Relaxed surfaces of YAu2 (I4/mmm)

Miller indices refer to the conventional cell with roughly a = 3.7 Å, c = 9.0 Å. A slab's termination, or an adsorbate's site, needn't be the most stable one. Unless it was free, the lattice is the bulk crystal's, which may come from another functional.

A (001) slab (6 Au and 3 Y atoms), relaxed in r2SCAN:
9
Lattice="3.7272 0 0 0 3.7272 0 0 0 27.2947" pbc="T T F"
Au 0 0 7.672
Y 1.864 1.864 9.116
Au 0 0 10.653
Au 1.864 1.864 12.13
Y 0 0 13.647
Au 1.864 1.864 15.165
Au 0 0 16.642
Y 1.864 1.864 18.178
Au 0 0 19.623

A (001) slab with Au2 beyond the crystal's formula (14 Au and 6 Y atoms), relaxed in r2SCAN:
20
Lattice="5.271 0 0 0 5.271 0 0 0 30.3473" pbc="T T F"
Au 0 0 7.964
Au 2.635 0 9.141
Au 0 2.635 9.141
Y 2.635 2.635 10.633
Y 0 0 10.702
Au 2.635 0 12.166
Au 0 2.635 12.166
Au 0 0 13.7
Au 2.635 2.635 13.669
Y 2.635 0 15.174
Y 0 2.635 15.174
Au 0 0 16.648
Au 2.635 2.635 16.679
Au 2.635 0 18.181
Au 0 2.635 18.181
Y 0 0 19.645
Y 2.635 2.635 19.714
Au 2.635 0 21.206
Au 0 2.635 21.206
Au 0 0 22.384

A (001) slab with Y beyond the crystal's formula (10 Au and 6 Y atoms), relaxed in r2SCAN:
16
Lattice="3.7272 0 0 0 7.4543 0 0 0 27.2947" pbc="T T F"
Au 0 0 7.662
Y 1.864 1.8 9.197
Y 1.864 5.654 9.197
Au 0 3.727 10.445
Au 0 0 10.693
Au 1.864 1.9 12.154
Au 1.864 5.554 12.154
Y 0 0 13.647
Y 0 3.727 13.647
Au 1.864 1.9 15.141
Au 1.864 5.554 15.141
Au 0 0 16.602
Au 0 3.727 16.85
Y 1.864 1.8 18.097
Y 1.864 5.654 18.097
Au 0 0 19.633

A (001) slab with Y beyond the crystal's formula (6 Au and 4 Y atoms), relaxed in r2SCAN:
10
Lattice="3.7272 0 0 0 3.7272 0 0 0 28.821" pbc="T T F"
Y 0 0 7.789
Au 1.864 1.864 9.032
Au 0 0 10.69
Y 1.864 1.864 12.141
Au 0 0 13.656
Au 1.864 1.864 15.166
Y 0 0 16.68
Au 1.864 1.864 18.131
Au 0 0 19.789
Y 1.864 1.864 21.032

A (001) slab with Au2 beyond the crystal's formula (6 Au and 2 Y atoms), relaxed in r2SCAN:
8
Lattice="3.7272 0 0 0 3.7272 0 0 0 25.8403" pbc="T T F"
Au 0 0 7.899
Au 1.864 1.864 9.107
Y 0 0 10.678
Au 1.864 1.864 12.157
Au 0 0 13.684
Y 1.864 1.864 15.162
Au 0 0 16.734
Au 1.864 1.864 17.942
